Relaxed surfaces of NbGaSi (Cmcm)

Miller indices refer to the conventional cell with roughly a = 3.6 Å, b = 14.2 Å, c = 3.7 Å. A slab's termination, or an adsorbate's site, needn't be the most stable one. Unless it was free, the lattice is the bulk crystal's, which may come from another functional.

A (131) slab (8 Ga, 8 Nb and 8 Si atoms), relaxed in r2SCAN:
24
Lattice="5.1199 0 0 -1.3119 8.0292 0 0 0 21.8699" pbc="T T F"
Si 3.136 3.006 7.333
Ga -0.666 5.883 7.428
Ga 1.836 5.854 7.438
Si 4.414 0.921 7.522
Nb 1.88 0.473 7.675
Nb 0.595 3.254 7.789
Si 0.579 1.578 9.695
Nb 3.152 7.164 9.671
Ga 1.889 4.625 9.773
Ga -0.669 4.655 9.785
Nb 3.179 2.092 9.879
Si 0.598 7.568 9.99
Si 3.21 0.462 11.88
Nb 0.629 5.937 11.991
Ga 1.919 3.404 12.096
Ga 4.477 3.375 12.085
Nb 0.656 0.865 12.199
Si 3.229 6.451 12.175
Nb 3.213 4.775 14.081
Nb 1.928 7.556 14.195
Si -0.606 7.108 14.348
Ga 4.474 2.146 14.442
Ga 1.972 2.176 14.432
Si 0.672 5.023 14.537

A (131) slab with O added as an adsorbate (8 Ga, 8 Nb, 1 O and 8 Si atoms), relaxed in r2SCAN with the first 12 atoms held:
25
Lattice="5.1199 0 0 -1.3119 8.0292 0 0 0 21.8699" pbc="T T F"
Si 3.136 3.006 6.083
Ga -0.666 5.883 6.178
Ga 1.836 5.854 6.188
Si 4.414 0.921 6.272
Nb 1.88 0.473 6.425
Nb 0.595 3.254 6.539
Si 0.579 1.578 8.445
Nb 3.152 7.164 8.421
Ga 1.889 4.625 8.523
Ga -0.669 4.655 8.535
Nb 3.179 2.092 8.629
Si 0.598 7.568 8.74
Si 3.199 0.439 10.618
Nb 0.645 5.935 10.747
Ga 4.484 3.381 10.808
Nb 0.649 0.893 10.932
Ga 1.939 3.39 10.855
Si 3.225 6.457 10.94
Nb 3.217 4.83 12.869
Si -0.585 7.167 12.971
Nb 1.917 7.575 13.001
Ga 4.445 2.157 13.184
Si 0.629 4.698 13.236
Ga 1.917 2.135 13.269
O 1.735 5.665 14.11

A (131) slab with O added as an adsorbate (8 Ga, 8 Nb, 1 O and 8 Si atoms), relaxed in r2SCAN with the first 12 atoms held:
25
Lattice="5.1199 0 0 -1.3119 8.0292 0 0 0 21.8699" pbc="T T F"
Si 3.136 3.006 6.083
Ga -0.666 5.883 6.178
Ga 1.836 5.854 6.188
Si 4.414 0.921 6.272
Nb 1.88 0.473 6.425
Nb 0.595 3.254 6.539
Si 0.579 1.578 8.445
Nb 3.152 7.164 8.421
Ga 1.889 4.625 8.523
Ga -0.669 4.655 8.535
Nb 3.179 2.092 8.629
Si 0.598 7.568 8.74
Si 3.185 0.453 10.618
Nb 0.633 5.919 10.722
Ga 4.467 3.379 10.822
Nb 0.629 0.863 10.947
Ga 1.915 3.384 10.878
Si 3.211 6.438 10.915
Nb 3.255 4.81 12.868
Si -0.388 7.129 12.969
Nb 2.002 7.603 12.981
Ga 4.5 2.234 13.199
Si 0.72 4.866 13.213
Ga 1.979 2.126 13.27
O 3.504 6.749 14.05

A (131) slab with O added as an adsorbate (8 Ga, 8 Nb, 1 O and 8 Si atoms), relaxed in r2SCAN with the first 12 atoms held:
25
Lattice="5.1199 0 0 -1.3119 8.0292 0 0 0 21.8699" pbc="T T F"
Si 3.136 3.006 6.083
Ga -0.666 5.883 6.178
Ga 1.836 5.854 6.188
Si 4.414 0.921 6.272
Nb 1.88 0.473 6.425
Nb 0.595 3.254 6.539
Si 0.579 1.578 8.445
Nb 3.152 7.164 8.421
Ga 1.889 4.625 8.523
Ga -0.669 4.655 8.535
Nb 3.179 2.092 8.629
Si 0.598 7.568 8.74
Si 3.214 0.476 10.629
Nb 0.63 5.916 10.717
Nb 0.664 0.867 10.922
Ga 4.482 3.336 10.892
Ga 1.934 3.369 10.882
Si 3.201 6.417 10.868
Nb 3.236 4.804 12.82
Si -0.644 7.108 12.906
Nb 1.886 7.713 12.999
Si 0.738 5.266 13.34
Ga 1.88 2.508 13.464
Ga 4.579 2.559 13.554
O 3.232 1.19 14.192
